Relaxed structures from a DFT study of La on C's site in SiC (P63mc)

They can include metastable forms and reference structures, such as a clean host or a free molecule. Learned potentials proposed many of the starting structures, and made any amorphous part.

A periodic cell (C47LaSi48, charge -1, atomic moments summing to 0.9 μB), relaxed in r2SCAN:
96
Lattice="0 0 10.0772 9.2335 5.3309 0 0 10.6619 0" pbc="T T T"
Si 3.088 5.338 0.011
Si 1.543 7.995 0.001
Si 6.157 10.666 0.001
Si 4.628 13.332 0.011
Si 0.052 1.807 1.649
C 1.643 2.725 1.865
C 0.007 5.319 1.883
C 3.088 5.344 1.894
C 6.152 5.328 1.886
C 1.541 7.986 1.886
C 4.598 8.009 1.882
C 7.638 8.022 1.904
C 3.071 10.674 1.882
C 6.147 10.669 1.886
C 4.634 13.329 1.895
C 7.697 13.304 1.882
C 9.229 15.93 1.903
Si 4.613 4.44 2.524
Si 1.558 4.456 2.531
Si 0.005 7.095 2.515
Si 3.076 7.11 2.525
Si 6.108 7.113 2.505
Si 1.55 9.753 2.51
Si 4.608 9.784 2.515
Si 7.682 9.794 2.51
Si 3.099 12.449 2.532
Si 6.157 12.436 2.525
Si 7.677 15.061 2.504
La 8.651 6.772 4.177
C 4.617 4.442 4.413
C 1.568 4.478 4.42
C 0.013 7.077 4.397
C 3.09 7.099 4.413
C 6.074 7.094 4.409
C 1.626 9.729 4.384
C 4.597 9.801 4.397
C 7.701 9.869 4.384
C 3.124 12.447 4.421
C 6.155 12.452 4.413
C 7.643 15.042 4.408
Si 0.025 5.331 5.039
Si 3.1 5.344 5.045
Si 3.09 10.683 5.039
Si 4.64 13.338 5.045
Si 1.653 2.731 5.128
Si 6.136 5.319 5.069
Si 1.558 7.938 5.055
Si 4.574 8.034 5.067
Si 6.115 10.705 5.056
Si 7.707 13.272 5.067
Si 7.002 8.455 5.326
Si 0.052 9.837 5.324
C 4.624 2.673 6.93
C 0.003 5.336 6.917
C 3.088 5.333 6.929
C 6.14 5.322 6.934
C 1.566 7.972 6.95
C 3.083 10.663 6.917
C 0.007 0.019 6.966
C 1.592 2.697 6.998
C 4.589 7.996 6.957
C 7.714 7.994 6.967
C 6.148 10.699 6.951
C 7.681 13.305 6.957
Si 7.679 6.21 7.534
Si 1.564 0.903 7.551
Si 0.026 3.568 7.551
Si 3.115 3.575 7.582
Si 1.554 6.208 7.569
Si 4.607 6.227 7.571
Si 0.007 8.843 7.573
Si 3.073 8.886 7.579
Si 6.122 8.912 7.573
Si 7.693 11.546 7.579
Si 4.615 11.569 7.569
Si 6.158 14.203 7.571
C 0.014 3.593 9.418
C 7.664 6.202 9.408
C 1.579 11.543 9.418
C 3.123 3.58 9.455
C 1.548 6.216 9.459
C 4.621 6.229 9.46
C 0.009 8.874 9.461
C 3.078 8.895 9.465
C 6.15 8.898 9.461
C 7.704 11.545 9.465
C 4.619 11.56 9.46
C 6.167 14.215 9.461
Si 0.002 0.04 10.048
Si 1.554 2.674 10.03
Si 7.729 7.978 10.049
Si 0.01 5.331 10.072
Si 6.155 5.33 10.065
Si 4.617 8.007 10.074
Si 3.083 10.671 10.072
Si 7.704 13.323 10.074

A periodic cell (C47LaSi48, charge +1), relaxed in r2SCAN:
96
Lattice="0 0 10.0772 9.2335 5.3309 0 0 10.6619 0" pbc="T T T"
Si 3.087 5.341 0.009
Si 1.55 7.994 0.007
Si 4.615 8.002 0.002
Si 6.158 10.673 0.006
Si 4.628 13.332 0.009
Si 7.7 13.323 0.003
Si 0.047 1.804 1.56
C 1.619 2.712 1.881
C 0.004 5.324 1.889
C 3.084 5.342 1.893
C 6.147 5.325 1.89
C 1.54 7.99 1.893
C 4.606 8.01 1.89
C 7.651 8.009 1.894
C 3.073 10.67 1.889
C 6.15 10.664 1.892
C 4.629 13.327 1.893
C 7.7 13.311 1.891
C 9.224 15.949 1.896
Si 4.606 4.436 2.517
Si 1.553 4.458 2.529
Si 0.005 7.097 2.516
Si 3.077 7.107 2.517
Si 6.114 7.103 2.494
Si 1.548 9.759 2.502
Si 4.609 9.783 2.517
Si 7.687 9.788 2.502
Si 3.097 12.444 2.53
Si 6.154 12.438 2.516
Si 7.671 15.071 2.494
La 8.724 6.809 4.082
C 4.612 4.439 4.407
C 1.562 4.48 4.419
C 0.005 7.089 4.407
C 3.093 7.093 4.409
C 6.111 7.089 4.422
C 1.59 9.746 4.399
C 4.604 9.788 4.407
C 7.698 9.83 4.398
C 3.122 12.44 4.42
C 6.151 12.459 4.408
C 7.657 15.074 4.423
Si 4.629 2.676 5.05
Si 0.023 5.33 5.049
Si 3.094 5.335 5.05
Si 1.57 7.933 5.047
Si 3.089 10.681 5.049
Si 6.118 10.72 5.048
Si 1.67 2.741 5.136
Si 6.11 5.305 5.073
Si 4.56 8.023 5.064
Si 7.69 13.264 5.064
Si 7.021 8.418 5.349
Si 0.029 9.869 5.349
C 0.005 5.337 6.919
C 3.089 5.338 6.931
C 6.143 5.322 6.929
C 1.558 7.984 6.937
C 4.599 8 6.949
C 3.083 10.663 6.919
C 6.152 10.685 6.938
C 4.628 13.332 6.93
C 7.689 13.311 6.949
C 1.589 2.695 6.997
C 9.231 5.348 6.976
C 7.707 7.988 6.975
Si 1.571 0.907 7.554
Si 0.031 3.574 7.554
Si 3.117 3.576 7.583
Si 1.553 6.209 7.571
Si 4.608 6.228 7.574
Si 7.665 6.203 7.56
Si 0.005 8.83 7.608
Si 3.076 8.892 7.578
Si 6.11 8.917 7.608
Si 7.698 11.544 7.577
Si 4.614 11.566 7.573
Si 6.158 14.202 7.574
C 0.014 3.597 9.416
C 7.66 6.199 9.414
C 1.583 11.543 9.417
C 3.126 3.583 9.455
C 1.548 6.221 9.46
C 4.622 6.23 9.461
C 0.011 8.871 9.472
C 3.081 8.892 9.464
C 6.149 8.901 9.472
C 7.701 11.55 9.463
C 4.622 11.559 9.462
C 6.168 14.213 9.461
Si 0.005 0.03 10.029
Si 1.567 2.683 10.017
Si 7.722 7.986 10.028
Si 0.009 5.338 10.071
Si 6.149 5.326 10.066
Si 3.087 10.667 10.072

A periodic cell (C47LaSi48, charge +1, atomic moments summing to 1 μB), relaxed in r2SCAN:
96
Lattice="0 0 10.0772 9.2335 5.3309 0 0 10.6619 0" pbc="T T T"
Si 3.099 5.347 0.014
Si 1.554 7.99 0.003
Si 6.16 10.675 0.003
Si 4.643 13.333 0.014
Si 0.057 1.807 1.587
C 1.614 2.706 1.874
C 0.018 5.326 1.881
C 3.094 5.345 1.897
C 6.155 5.328 1.881
C 1.549 7.995 1.888
C 4.613 8.013 1.885
C 7.669 8.012 1.853
C 0.003 10.627 1.853
C 3.084 10.676 1.881
C 6.162 10.667 1.888
C 4.639 13.33 1.897
C 7.709 13.313 1.885
Si 4.619 4.441 2.524
Si 1.56 4.467 2.532
Si 0.015 7.098 2.517
Si 3.086 7.115 2.533
Si 6.122 7.103 2.488
Si 1.565 9.768 2.499
Si 4.618 9.788 2.517
Si 7.705 9.796 2.499
Si 3.111 12.441 2.532
Si 6.168 12.438 2.532
Si 7.675 15.075 2.488
La 8.733 6.821 4.113
C 4.625 4.444 4.412
C 1.586 4.49 4.419
C 0.018 7.072 4.397
C 3.096 7.118 4.419
C 6.116 7.089 4.402
C 1.594 9.771 4.382
C 4.597 9.804 4.397
C 7.724 9.818 4.382
C 6.176 12.444 4.419
C 3.145 12.452 4.419
C 7.661 15.077 4.402
Si 0.033 5.322 5.042
Si 3.112 5.358 5.049
Si 3.089 10.691 5.042
Si 4.66 13.339 5.05
Si 6.126 5.312 5.064
Si 1.552 7.956 5.055
Si 4.587 8.044 5.07
Si 6.13 10.688 5.056
Si 7.722 13.273 5.07
Si 1.715 2.764 5.151
Si 7.001 8.434 5.356
Si 0.034 9.842 5.355
C 4.637 2.678 6.932
C 0.011 5.331 6.925
C 3.1 5.338 6.932
C 6.159 5.33 6.931
C 1.574 7.973 6.948
C 3.086 10.668 6.925
C 6.154 10.702 6.949
C 0.011 0.022 6.987
C 1.605 2.702 7.01
C 4.593 7.996 6.957
C 7.721 7.992 6.987
C 7.685 13.305 6.957
Si 1.569 0.911 7.552
Si 0.037 3.566 7.553
Si 3.134 3.584 7.581
Si 1.564 6.207 7.57
Si 4.617 6.233 7.572
Si 7.689 6.213 7.557
Si 0.012 8.83 7.562
Si 3.078 8.888 7.577
Si 6.116 8.919 7.562
Si 7.699 11.545 7.577
Si 4.621 11.575 7.571
Si 6.17 14.206 7.572
C 0.019 3.577 9.436
C 7.684 6.21 9.431
C 0.015 8.852 9.447
C 6.136 8.911 9.447
C 1.57 11.551 9.435
C 3.138 3.586 9.461
C 1.558 6.216 9.461
C 4.63 6.234 9.461
C 3.081 8.896 9.465
C 7.708 11.544 9.465
C 4.625 11.565 9.462
C 6.177 14.216 9.461
Si 1.6 2.698 10.001
Si 7.675 8.016 9.995
Si 0.009 10.632 9.995
Si 0.018 5.339 10.075
Si 6.155 5.328 10.068
Si 4.615 8.01 10.076
Si 3.095 10.67 10.075
Si 7.707 13.316 10.076

A periodic cell (C47LaSi48, charge +3), relaxed in r2SCAN:
96
Lattice="0 0 10.0772 9.2335 5.3309 0 0 10.6619 0" pbc="T T T"
Si 0.001 5.326 0.012
Si 3.083 5.323 0.008
Si 4.6 7.98 0.008
Si 6.149 10.657 0.009
Si 4.633 13.312 0.005
C 0 10.51 1.776
C 1.531 2.606 1.923
C 0.001 5.294 1.907
C 3.079 5.294 1.889
C 6.159 5.309 1.871
C 1.542 7.944 1.852
C 7.704 7.939 1.922
C 4.607 7.968 1.886
C 3.076 10.638 1.869
C 6.154 10.626 1.891
C 4.628 13.299 1.883
C 7.694 13.276 1.853
Si 0 1.571 2.296
Si 1.546 4.41 2.51
Si 4.624 4.415 2.498
Si 0.001 7.081 2.494
Si 3.071 7.071 2.493
Si 6.136 7.075 2.506
Si 1.562 9.703 2.458
Si 4.608 9.745 2.498
Si 7.687 9.746 2.51
Si 3.101 12.404 2.505
Si 6.163 12.405 2.493
Si 7.67 15.035 2.458
C 4.638 4.443 4.395
C 1.566 4.477 4.432
C 0.004 7.11 4.391
C 3.048 7.091 4.385
C 6.068 7.073 4.398
C 1.592 9.696 4.354
C 4.597 9.768 4.397
C 7.666 9.829 4.431
C 3.185 12.396 4.394
C 6.188 12.43 4.384
C 7.645 15.033 4.354
La 9.213 7.795 4.94
Si 0.006 10.381 4.912
Si 6.163 5.316 5.037
Si 1.545 7.955 5.025
Si 4.499 7.992 5.03
Si 3.074 10.643 5.038
Si 4.73 13.326 5.028
Si 7.696 13.287 5.023
Si 0.002 5.397 5.074
Si 3.138 5.378 5.052
Si 6.097 10.724 5.052
Si 2.377 3.057 5.334
Si 6.835 8.424 5.341
C 9.23 5.385 6.808
C 6.153 5.334 6.912
C 0 5.353 6.938
C 3.091 5.363 6.942
C 1.54 7.999 6.897
C 4.589 8.003 6.933
C 3.076 10.665 6.912
C 6.14 10.697 6.941
C 4.64 13.329 6.928
C 7.695 13.331 6.895
C 1.576 2.712 6.981
C 7.646 8.047 6.981
Si 7.67 6.221 7.534
Si 0 8.875 7.499
Si 1.56 11.55 7.535
Si 0.001 3.62 7.625
Si 3.142 3.602 7.625
Si 1.549 6.234 7.571
Si 4.625 6.234 7.573
Si 3.058 8.89 7.56
Si 6.084 8.936 7.634
Si 4.607 11.565 7.574
Si 7.687 11.569 7.569
Si 6.176 14.22 7.558
C 7.702 6.206 9.422
C 0.001 8.853 9.38
C 3.074 8.874 9.443
C 1.532 11.535 9.423
C 6.162 14.204 9.441
C 0.001 3.54 9.482
C 3.094 3.545 9.488
C 1.542 6.198 9.452
C 4.62 6.211 9.455
C 6.141 8.878 9.492
C 4.612 11.541 9.455
C 7.693 11.529 9.452
Si 1.538 7.975 10.045
Si -0.001 10.605 9.99
Si 7.697 13.307 10.046
Si 1.545 2.641 10.069
Si 6.155 5.317 10.058
Si 7.689 7.973 10.069
Si 3.078 10.648 10.06

A periodic cell (C47LaSi48, charge +3, atomic moments summing to 1 μB), relaxed in r2SCAN:
96
Lattice="0 0 10.0772 9.2335 5.3309 0 0 10.6619 0" pbc="T T T"
Si 3.094 5.346 0.005
Si 1.558 7.987 0.004
Si 4.612 8.002 0
Si 6.159 10.68 0.004
Si 4.64 13.33 0.005
Si 7.699 13.317 0
Si 0.052 1.805 1.612
C 1.611 2.705 1.869
C 0.012 5.329 1.886
C 3.093 5.34 1.889
C 6.159 5.33 1.887
C 1.549 7.991 1.887
C 4.617 8.011 1.887
C 7.676 8.013 1.882
C 0.007 10.634 1.882
C 3.084 10.669 1.886
C 6.158 10.669 1.887
C 4.634 13.332 1.889
C 7.709 13.317 1.887
Si 4.62 4.442 2.513
Si 1.557 4.467 2.508
Si 0.013 7.102 2.512
Si 3.087 7.108 2.511
Si 6.124 7.104 2.484
Si 1.569 9.755 2.498
Si 4.62 9.784 2.512
Si 7.696 9.804 2.498
Si 3.11 12.439 2.508
Si 6.162 12.444 2.511
Si 7.678 15.075 2.484
La 8.788 6.85 4.189
C 4.631 4.447 4.407
C 1.563 4.482 4.408
C 0.016 7.086 4.403
C 3.104 7.095 4.403
C 6.142 7.099 4.414
C 1.603 9.735 4.394
C 4.609 9.796 4.403
C 7.696 9.843 4.395
C 3.125 12.437 4.408
C 6.16 12.465 4.403
C 7.684 15.094 4.415
Si 3.122 5.353 5.05
Si 1.581 7.925 5.044
Si 6.117 10.732 5.044
Si 0.017 5.337 5.056
Si 6.131 5.314 5.076
Si 4.57 8.03 5.062
Si 3.094 10.67 5.056
Si 7.703 13.266 5.062
Si 4.66 13.35 5.05
Si 1.843 2.84 5.181
Si 7.016 8.438 5.34
Si 0.048 9.851 5.341
C 0.007 5.335 6.926
C 3.094 5.337 6.927
C 6.153 5.327 6.934
C 1.562 7.98 6.932
C 4.601 7.997 6.944
C 3.086 10.663 6.926
C 6.154 10.686 6.933
C 4.632 13.334 6.927
C 7.689 13.311 6.945
C 0.004 0.012 6.963
C 1.577 2.686 6.988
C 7.708 7.991 6.963
Si 0.021 3.579 7.557
Si 3.135 3.584 7.585
Si 1.558 6.208 7.571
Si 4.616 6.228 7.574
Si 7.673 6.205 7.561
Si 0.008 8.82 7.597
Si 3.078 8.888 7.576
Si 6.105 8.92 7.597
Si 7.699 11.545 7.576
Si 1.573 11.553 7.557
Si 4.618 11.568 7.571
Si 6.165 14.207 7.574
C 0.014 3.574 9.434
C 7.685 6.212 9.433
C 1.566 11.549 9.434
C 3.128 3.58 9.452
C 1.553 6.217 9.457
C 4.628 6.231 9.459
C 0.014 8.858 9.46
C 3.082 8.892 9.46
C 6.141 8.907 9.46
C 7.704 11.547 9.46
C 4.624 11.56 9.457
C 6.173 14.216 9.459
Si 1.594 2.695 9.999
Si 7.681 8.011 10.006
Si 0.008 10.639 10.006
Si 0.012 5.342 10.073
Si 6.152 5.327 10.068
Si 3.095 10.664 10.073

A periodic cell (C47LaSi48, atomic moments summing to 0.5 μB), relaxed in r2SCAN:
96
Lattice="0 0 10.0772 9.2335 5.3309 0 0 10.6619 0" pbc="T T T"
Si 3.096 5.342 0.01
Si 1.555 7.997 0.005
Si 4.623 8.009 0.001
Si 6.167 10.672 0.005
Si 4.638 13.334 0.011
Si 7.71 13.324 0.001
Si 0.051 1.804 1.557
C 1.627 2.714 1.883
C 0.016 5.326 1.881
C 3.093 5.346 1.894
C 6.153 5.328 1.883
C 1.548 7.995 1.891
C 4.613 8.012 1.889
C 7.656 8.012 1.881
C 3.083 10.675 1.881
C 6.162 10.667 1.891
C 4.639 13.329 1.895
C 7.708 13.314 1.889
C 9.23 15.948 1.88
Si 4.616 4.439 2.518
Si 1.562 4.461 2.531
Si 0.014 7.099 2.515
Si 3.084 7.114 2.526
Si 6.123 7.105 2.494
Si 1.556 9.769 2.5
Si 4.618 9.787 2.515
Si 7.701 9.788 2.501
Si 3.107 12.446 2.531
Si 6.167 12.438 2.526
Si 7.678 15.076 2.494
La 8.722 6.813 4.091
C 4.621 4.442 4.407
C 1.579 4.486 4.42
C 0.017 7.081 4.397
C 3.096 7.11 4.415
C 6.114 7.084 4.407
C 1.597 9.771 4.384
C 4.604 9.799 4.396
C 7.725 9.82 4.384
C 3.138 12.447 4.42
C 6.17 12.449 4.415
C 7.656 15.078 4.407
Si 0.033 5.329 5.04
Si 3.106 5.35 5.047
Si 3.094 10.687 5.039
Si 4.65 13.337 5.047
Si 1.684 2.746 5.133
Si 6.122 5.309 5.063
Si 1.558 7.957 5.053
Si 4.586 8.036 5.068
Si 6.134 10.692 5.054
Si 7.716 13.278 5.067
Si 7.01 8.426 5.356
Si 0.032 9.853 5.354
C 0.013 5.339 6.916
C 3.099 5.339 6.93
C 6.155 5.328 6.925
C 1.573 7.979 6.947
C 3.093 10.666 6.915
C 6.16 10.698 6.948
C 4.637 13.338 6.93
C 0.01 0.023 6.987
C 1.601 2.699 6.995
C 4.601 7.999 6.956
C 7.722 7.991 6.988
C 7.691 13.31 6.955
Si 0.038 3.573 7.55
Si 3.126 3.579 7.581
Si 1.564 6.212 7.57
Si 4.617 6.234 7.571
Si 7.683 6.21 7.559
Si 0.015 8.837 7.586
Si 3.083 8.89 7.578
Si 6.124 8.919 7.585
Si 7.704 11.549 7.578
Si 1.577 11.57 7.55
Si 4.625 11.571 7.57
Si 6.171 14.206 7.571
C 0.022 3.599 9.414
C 7.667 6.201 9.415
C 1.591 11.543 9.415
C 3.134 3.583 9.456
C 1.559 6.221 9.46
C 4.629 6.234 9.46
C 0.017 8.866 9.463
C 3.087 8.896 9.465
C 6.15 8.906 9.463
C 7.712 11.549 9.465
C 4.631 11.563 9.461
C 6.176 14.216 9.46
Si 0.012 0.022 10.021
Si 1.57 2.681 10.019
Si 7.722 7.993 10.021
Si 0.02 5.338 10.07
Si 6.155 5.328 10.064
Si 3.096 10.672 10.07

A periodic cell (C47LaSi48, charge +2, atomic moments summing to 0.5 μB), relaxed in r2SCAN:
96
Lattice="0 0 10.0772 9.2335 5.3309 0 0 10.6619 0" pbc="T T T"
Si 0.008 5.338 0
Si 3.09 5.343 0.013
Si 1.55 7.986 0.006
Si 4.606 8.004 0.001
Si 3.088 10.665 0
Si 6.152 10.676 0.006
Si 4.633 13.331 0.013
Si 7.696 13.315 0.002
Si 0.053 1.808 1.593
C 1.608 2.705 1.871
C 0.006 5.326 1.888
C 3.084 5.341 1.895
C 6.148 5.326 1.888
C 1.54 7.991 1.89
C 4.606 8.009 1.888
C 7.664 8.009 1.868
C 3.076 10.67 1.888
C 6.151 10.665 1.89
C 4.628 13.328 1.895
C 7.7 13.312 1.888
C 9.23 15.96 1.869
Si 4.608 4.438 2.521
Si 1.55 4.463 2.529
Si 0.005 7.098 2.517
Si 3.078 7.107 2.522
Si 6.114 7.101 2.488
Si 1.558 9.758 2.5
Si 4.61 9.783 2.517
Si 7.691 9.797 2.5
Si 3.101 12.438 2.529
Si 6.155 12.439 2.522
Si 7.668 15.072 2.488
La 8.725 6.817 4.118
C 4.617 4.442 4.411
C 1.568 4.485 4.418
C 0.007 7.08 4.406
C 3.092 7.1 4.411
C 6.112 7.094 4.416
C 1.588 9.746 4.395
C 4.596 9.794 4.406
C 7.696 9.828 4.395
C 3.129 12.444 4.418
C 6.156 12.454 4.411
C 7.663 15.074 4.417
Si 1.565 7.932 5.048
Si 6.113 10.716 5.048
Si 4.639 2.679 5.051
Si 0.022 5.323 5.051
Si 3.101 5.343 5.051
Si 6.114 5.307 5.075
Si 4.558 8.03 5.066
Si 3.083 10.685 5.051
Si 7.695 13.259 5.066
Si 1.703 2.76 5.153
Si 7.008 8.428 5.349
Si 0.033 9.853 5.349
C 4.628 2.673 6.931
C 0.003 5.33 6.927
C 3.091 5.337 6.931
C 6.146 5.325 6.936
C 1.56 7.977 6.938
C 3.078 10.665 6.927
C 6.148 10.69 6.939
C 1.593 2.697 7.011
C 9.232 5.347 6.972
C 4.592 7.997 6.95
C 7.707 7.988 6.972
C 7.683 13.307 6.95
Si 1.565 0.908 7.556
Si 0.03 3.567 7.556
Si 3.124 3.58 7.583
Si 1.555 6.204 7.572
Si 4.608 6.227 7.575
Si 7.671 6.206 7.558
Si 0.003 8.822 7.589
Si 3.071 8.891 7.577
Si 6.102 8.919 7.588
Si 7.696 11.541 7.577
Si 4.611 11.571 7.572
Si 6.158 14.204 7.575
C 0.01 3.575 9.438
C 7.676 6.208 9.431
C 1.562 11.549 9.438
C 3.131 3.584 9.459
C 1.549 6.215 9.461
C 4.622 6.232 9.462
C 0.008 8.856 9.457
C 3.074 8.892 9.464
C 6.135 8.906 9.457
C 7.699 11.544 9.464
C 4.618 11.561 9.461
C 6.169 14.214 9.463
Si 1.595 2.698 10
Si 7.675 8.01 10.002
Si 0.002 10.638 10.002
Si 6.146 5.325 10.07

A periodic cell (C47LaSi48, charge +2, atomic moments summing to 1.4 μB), relaxed in r2SCAN:
96
Lattice="0 0 10.0772 9.2335 5.3309 0 0 10.6619 0" pbc="T T T"
Si 0.008 5.339 0.002
Si 3.09 5.344 0.014
Si 1.549 7.985 0.009
Si 4.604 8.003 0.005
Si 3.089 10.664 0.002
Si 6.151 10.676 0.009
Si 4.634 13.331 0.014
Si 7.693 13.313 0.005
Si 0.051 1.806 1.565
C 1.604 2.703 1.872
C 0.006 5.325 1.889
C 3.084 5.341 1.896
C 6.149 5.327 1.891
C 1.538 7.992 1.893
C 4.604 8.009 1.889
C 7.662 8.008 1.854
C 3.076 10.67 1.889
C 6.151 10.663 1.893
C 4.628 13.328 1.897
C 7.699 13.31 1.889
C 9.227 15.959 1.854
Si 4.609 4.438 2.522
Si 1.55 4.463 2.528
Si 0.003 7.098 2.518
Si 3.075 7.109 2.525
Si 6.114 7.104 2.487
Si 1.554 9.764 2.497
Si 4.61 9.781 2.518
Si 7.694 9.792 2.497
Si 3.101 12.438 2.528
Si 6.155 12.436 2.525
Si 7.67 15.071 2.487
La 8.749 6.83 4.074
C 4.617 4.442 4.413
C 1.573 4.486 4.418
C 0.004 7.083 4.405
C 3.081 7.107 4.413
C 6.11 7.096 4.407
C 1.575 9.772 4.39
C 4.597 9.79 4.405
C 7.712 9.806 4.39
C 3.132 12.446 4.418
C 6.157 12.442 4.413
C 7.662 15.072 4.408
Si 0.025 5.324 5.049
Si 1.552 7.941 5.05
Si 3.084 10.687 5.049
Si 1.701 2.759 5.144
Si 3.101 5.349 5.051
Si 6.118 5.309 5.069
Si 4.559 8.027 5.062
Si 6.115 10.7 5.05
Si 4.644 13.338 5.051
Si 7.693 13.262 5.062
Si 7.024 8.415 5.357
Si 0.027 9.873 5.357
C 4.629 2.673 6.932
C 0.003 5.332 6.927
C 3.09 5.338 6.932
C 6.151 5.328 6.932
C 1.556 7.98 6.943
C 4.596 7.995 6.949
C 3.08 10.663 6.926
C 6.15 10.684 6.943
C 7.684 13.31 6.95
C 0.005 0.008 6.996
C 1.586 2.693 7.006
C 7.703 7.997 6.996
Si 0.028 3.572 7.558
Si 3.123 3.58 7.584
Si 1.553 6.207 7.572
Si 4.611 6.226 7.576
Si 7.674 6.207 7.561
Si 0.004 8.821 7.601
Si 3.071 8.889 7.578
Si 6.102 8.92 7.601
Si 7.695 11.542 7.578
Si 1.568 11.565 7.558
Si 4.613 11.568 7.572
Si 6.159 14.207 7.576
C 0.01 3.578 9.438
C 7.675 6.208 9.432
C 1.565 11.547 9.438
C 3.13 3.584 9.458
C 1.549 6.215 9.462
C 4.622 6.231 9.463
C 0.005 8.848 9.464
C 3.073 8.891 9.465
C 6.127 8.908 9.464
C 7.698 11.543 9.465
C 4.619 11.561 9.462
C 6.169 14.215 9.464
Si 1.595 2.698 9.998
Si 7.669 8.013 9.998
Si 0.002 10.631 9.998
Si 6.146 5.325 10.073

A periodic cell (C47LaSi48, charge -2, atomic moments summing to 0.5 μB), relaxed in r2SCAN:
96
Lattice="0 0 10.0772 9.2335 5.3309 0 0 10.6619 0" pbc="T T T"
Si 3.074 5.33 0.002
Si 4.603 8.005 0.011
Si 6.142 10.671 0.012
Si 7.695 13.331 0
Si 9.17 7.143 1.672
C 1.598 2.688 1.898
C 4.634 2.68 1.881
C 3.082 5.337 1.887
C 6.161 5.346 1.875
C 1.537 7.974 1.883
C 4.595 7.999 1.894
C 7.578 8.065 1.853
C 0.011 10.599 1.898
C 9.224 10.649 1.875
C 3.083 10.658 1.878
C 6.142 10.68 1.895
C 7.693 13.32 1.885
Si 1.542 4.453 2.509
Si 4.624 4.457 2.515
Si 3.07 7.103 2.536
Si 6.126 7.119 2.529
Si 1.556 9.733 2.508
Si 4.616 9.773 2.521
Si 7.668 9.792 2.529
Si 3.119 12.441 2.506
Si 6.154 12.448 2.535
Si 9.225 12.424 2.514
Si 7.683 15.093 2.508
La 0.585 1.431 4.214
C 7.62 4.43 4.374
C 1.516 4.508 4.376
C 4.649 4.476 4.385
C 3.07 7.11 4.423
C 6.098 7.117 4.415
C 1.6 9.71 4.397
C 4.619 9.772 4.412
C 7.656 9.823 4.415
C 3.16 12.411 4.396
C 6.147 12.449 4.422
C 9.218 12.391 4.386
Si 6.15 5.355 5.03
Si 4.586 8.001 5.042
Si 6.137 10.69 5.043
Si 9.21 10.653 5.03
Si 4.637 2.721 5.081
Si 3.116 5.339 5.066
Si 1.503 7.947 5.08
Si 7.571 8.073 5.115
Si 3.1 10.646 5.063
Si 7.707 13.292 5.066
Si 2.266 3.12 5.341
Si 9.197 15.136 5.343
C 6.15 5.329 6.915
C 4.609 8.006 6.928
C 3.086 10.655 6.934
C 6.143 10.663 6.927
C 9.232 10.665 6.914
C 1.511 2.658 6.974
C 3.09 5.374 6.964
C 9.222 5.359 6.977
C 1.565 7.962 6.972
C 7.637 8.029 6.992
C 4.658 13.316 6.974
C 7.663 13.293 6.963
Si 3.113 3.579 7.546
Si 7.67 6.235 7.547
Si 9.211 8.896 7.545
Si 1.548 11.545 7.542
Si 9.228 14.171 7.546
Si 1.549 6.21 7.583
Si 4.619 6.24 7.568
Si 3.079 8.872 7.573
Si 6.115 8.907 7.577
Si 7.678 11.538 7.567
Si 4.628 11.554 7.573
Si 6.168 14.209 7.583
C 7.654 6.212 9.413
C 9.221 8.924 9.414
C 1.57 11.535 9.419
C 3.085 3.566 9.455
C 6.159 3.567 9.468
C 1.53 6.212 9.469
C 4.616 6.232 9.461
C 3.068 8.884 9.463
C 6.11 8.913 9.451
C 7.684 11.547 9.46
C 4.613 11.56 9.462
C 9.229 14.204 9.455
Si 7.684 8.003 10.026
Si 1.506 2.652 10.051
Si 4.613 2.677 10.074
Si 6.151 5.341 10.07
Si 9.229 5.371 10.05
Si 1.526 7.993 10.075
Si 3.081 10.661 10.067
Si 9.222 10.661 10.069

A periodic cell (C47LaSi48, charge +5), relaxed in r2SCAN:
96
Lattice="0 0 10.0772 9.2335 5.3309 0 0 10.6619 0" pbc="T T T"
Si 4.607 7.995 0
Si 7.69 13.316 0
Si 0.019 1.785 1.924
C 1.572 2.682 1.863
C 4.624 2.67 1.875
C 0.009 5.329 1.879
C 3.09 5.332 1.876
C 6.166 5.335 1.885
C 1.548 7.991 1.877
C 4.623 8.001 1.884
C 7.689 8.011 1.882
C 0.011 10.645 1.882
C 3.082 10.665 1.879
C 6.158 10.668 1.877
C 7.704 13.326 1.884
Si 4.623 4.442 2.494
Si 1.551 4.469 2.48
Si 0.009 7.108 2.496
Si 3.086 7.105 2.488
Si 6.14 7.102 2.488
Si 1.572 9.752 2.488
Si 4.623 9.778 2.496
Si 7.696 9.81 2.488
Si 3.108 12.431 2.481
Si 6.159 12.444 2.488
Si 7.683 15.09 2.488
C 7.687 4.449 4.4
C 1.538 4.464 4.387
C 4.638 4.452 4.393
C 0.011 7.094 4.395
C 3.096 7.09 4.383
C 6.157 7.094 4.401
C 1.609 9.722 4.382
C 4.613 9.787 4.396
C 7.69 9.853 4.383
C 3.099 12.423 4.387
C 6.152 12.459 4.383
La 9.011 6.986 4.764
Si 3.143 5.372 5.041
Si 1.588 7.911 5.033
Si 4.553 8.015 5.046
Si 6.108 10.745 5.034
Si 7.683 13.26 5.045
Si 4.686 13.358 5.041
Si 0 5.348 5.056
Si 6.146 5.323 5.065
Si 3.094 10.649 5.056
Si 2.164 3.023 5.26
Si 6.957 8.471 5.306
Si 0.047 9.791 5.302
C 1.522 2.655 6.917
C 0.001 5.337 6.921
C 3.084 5.338 6.917
C 6.145 5.322 6.927
C 1.556 7.978 6.92
C 4.597 7.99 6.928
C 7.687 7.995 6.929
C 3.084 10.656 6.921
C 6.149 10.683 6.92
C 4.628 13.324 6.917
C 7.681 13.311 6.928
C 9.229 15.986 6.927
Si 3.14 3.587 7.583
Si 1.547 6.209 7.569
Si 4.618 6.225 7.572
Si 7.654 6.194 7.564
Si 0.001 8.807 7.595
Si 3.074 8.881 7.572
Si 6.09 8.921 7.596
Si 9.231 8.925 7.555
Si 1.573 11.525 7.554
Si 7.691 11.545 7.572
Si 4.613 11.557 7.57
Si 6.163 14.209 7.572
C 1.542 0.889 9.431
C 0.005 3.554 9.432
C 3.102 3.565 9.447
C 1.547 6.214 9.448
C 7.7 6.221 9.439
C 4.617 11.554 9.448
C 4.625 6.224 9.453
C 0.007 8.859 9.456
C 3.078 8.887 9.452
C 6.139 8.901 9.457
C 7.699 11.546 9.452
C 6.166 14.215 9.452
Si 1.571 2.681 9.988
Si 7.673 8.015 9.996
Si 0.007 10.63 9.996
Si 0.006 5.342 10.065
Si 3.087 5.345 10.071
Si 6.15 5.324 10.069
Si 1.555 7.983 10.074
Si 3.091 10.658 10.065
Si 6.154 10.679 10.074
Si 4.636 13.323 10.07
